Relaxed point defects in MgSi23 (Pm-3n)

Each is one defect in a periodic cell, named by the atoms that it adds and removes. Nearby atoms may have rearranged, and its site needn't be the most stable one. Unless it was free, the lattice is the bulk crystal's, which may come from another functional.

One interstitial C atom (CMg4Si92), relaxed in r2SCAN with the lattice free:
97
Lattice="0.042 10.2274 -10.1497 0.0397 10.2241 10.1464 10.1923 -10.1849 0.0005" pbc="T T T"
Si 8.353 1.897 -8.28
Si 1.904 8.362 -8.266
Si 5.126 6.365 -8.161
Si 5.147 3.999 -8.148
Si 9.04 0.036 -7.003
Si 1.235 10.227 -6.988
Si 6.996 3.268 -6.9
Si 3.263 7.007 -6.869
Si 1.985 5.126 -6.236
Si 8.251 5.137 -6.222
Si 7.661 0.019 -5.065
Si 3.926 1.96 -5.058
Si 6.315 1.98 -5.053
Mg 5.108 5.154 -4.961
Si 3.922 8.261 -4.973
Si 6.317 8.294 -5.027
Si 2.588 10.225 -5.022
Si 1.993 5.129 -3.851
Si 8.274 5.132 -3.851
Si 6.951 -3.205 -3.265
Si 3.25 3.242 -3.191
Si 6.999 3.256 -3.193
Si 7.013 7.006 -3.184
Si 3.306 13.492 -3.232
Si 9.04 0.023 -3.111
Si 3.228 7.011 -3.078
Si 1.242 10.18 -3.059
Si 10.164 -5.143 -2.574
Si 0.066 15.337 -2.541
Si 8.279 -1.848 -1.876
Si 1.87 1.853 -1.857
Si 5.126 3.926 -1.931
Si 5.149 6.321 -1.904
Si 8.43 8.389 -1.877
Si 1.941 12.118 -1.862
Si 8.382 1.887 -1.834
Si 1.708 8.248 -1.696
Si 10.19 -7.073 -1.193
Si 10.002 -3.268 -1.19
Si 10.244 3.183 -1.191
Si 0.096 17.302 -1.196
Si 3.739 9.438 -0.421
Si 5.087 -2.542 0
Si 3.127 -1.197 0.005
Si 7.026 -1.162 -0.004
Si 3.148 1.186 0.005
Si 7.071 1.218 0.003
Si 5.107 2.547 0.005
Si 5.264 7.741 0.01
C 2.049 8.883 -0.004
Si 7.193 9.082 -0.003
Mg 10.215 10.279 0.006
Mg 0.497 10.448 -0.006
Si 7.117 11.477 -0.01
Si 3.356 11.666 0.011
Si 5.26 12.99 -0.005
Si 10.183 -7.074 1.195
Si 10.02 -3.254 1.192
Si 0.063 13.352 1.19
Si 0.092 17.296 1.191
Si 1.708 8.243 1.677
Si 8.382 1.885 1.834
Si 8.273 -1.848 1.87
Si 1.862 1.856 1.866
Si 5.115 3.921 1.947
Si 5.14 6.313 1.935
Si 8.426 8.386 1.87
Si 1.954 12.106 1.887
Si 0.075 15.327 2.537
Si 10.155 -5.141 2.573
Si 9.031 0.013 3.106
Si 3.214 7.011 3.082
Si 1.231 10.162 3.064
Si 3.237 3.245 3.205
Si 6.999 3.253 3.191
Si 7.015 7.007 3.184
Si 3.313 13.488 3.239
Si 6.948 -3.205 3.262
Si 1.973 5.136 3.85
Si 8.277 5.128 3.844
Mg 5.122 5.162 4.932
Si 3.92 8.259 4.98
Si 6.314 8.296 5.026
Si 2.587 10.226 5.026
Si 7.658 0.018 5.065
Si 3.916 1.961 5.07
Si 6.308 1.978 5.052
Si 1.978 5.125 6.239
Si 8.255 5.136 6.216
Si 6.995 3.268 6.896
Si 3.261 7.001 6.872
Si 9.039 0.034 6.999
Si 1.235 10.226 6.99
Si 5.144 4 8.141
Si 5.128 6.364 8.158
Si 8.357 1.899 8.274
Si 1.906 8.362 8.269
